Relaxed structures: P63/mmc Zr(0001) on P63/mmc Hf2S(0001)

1 cell of Zr(0001) on 1 of Hf2S(0001), with [2-1-10] along [11-20]; the film is strained by +4.0% and +4.0% in the plane and −2.7% along its normal. The learned potential PET-MAD placed the film on the substrate, for up to three pairs of terminations. DFT then relaxed up to 6 Å on each side of the interface, with the rest of the substrate held and the rest of the film rigid, and the same atoms of each slab alone.

The interface (4 Hf, 2 S and 5 Zr atoms), relaxed in r2SCAN+rVV10:
11
Lattice="3.3657 0 0 -1.6829 2.9148 0 0 0 35.84" pbc="T T F"
Hf 1.683 0.972 7.079
Hf 0.003 1.942 9.383
S 1.683 2.913 11.149
Hf -0.001 1.942 12.923
Hf 1.678 0.973 15.258
S 3.36 0.001 17.016
Zr 1.678 0.973 18.811
Zr -0.009 1.947 21.308
Zr 1.681 0.973 23.784
Zr 0.002 1.943 26.346
Zr 1.675 0.976 28.714

The slab of P63/mmc Hf2S(0001) alone (4 Hf and 2 S atoms), relaxed in r2SCAN+rVV10:
6
Lattice="3.3657 0 0 -1.6829 2.9148 0 0 0 23.04" pbc="T T F"
Hf 1.683 0.972 6.622
Hf 0.003 1.942 8.927
S 1.683 2.913 10.693
Hf -0.002 1.942 12.444
Hf 1.674 0.975 14.925
S 3.349 0.008 16.452

The strained slab of P63/mmc Zr(0001) alone (5 Zr atoms), relaxed in r2SCAN+rVV10:
5
Lattice="3.3657 0 0 -1.6829 2.9148 0 0 0 23.04" pbc="T T F"
Zr 1.657 0.994 6.619
Zr -0.013 1.959 8.97
Zr 1.678 0.982 11.52
Zr 0 1.952 14.082
Zr 1.672 0.985 16.45

The interface (4 Hf, 2 S and 5 Zr atoms), relaxed in r2SCAN+rVV10:
11
Lattice="3.3657 0 0 -1.6829 2.9148 0 0 0 35.84" pbc="T T F"
S 1.681 2.911 6.753
Hf 0.001 1.94 8.287
Hf 1.683 0.971 10.697
S -1.682 2.914 12.457
Hf 1.683 0.97 14.199
Hf 0.008 1.938 16.616
Zr 1.685 0.972 19.116
Zr 0.006 1.945 21.614
Zr 1.694 0.972 24.091
Zr 0.016 1.942 26.653
Zr 1.688 0.975 29.021

The slab of P63/mmc Hf2S(0001) alone (4 Hf and 2 S atoms), relaxed in r2SCAN+rVV10:
6
Lattice="3.3657 0 0 -1.6829 2.9148 0 0 0 23.04" pbc="T T F"
S 1.681 2.911 6.619
Hf 0.001 1.94 8.153
Hf 1.683 0.971 10.563
S 3.364 0 12.325
Hf 1.682 0.972 14.096
Hf 0.008 1.937 16.416
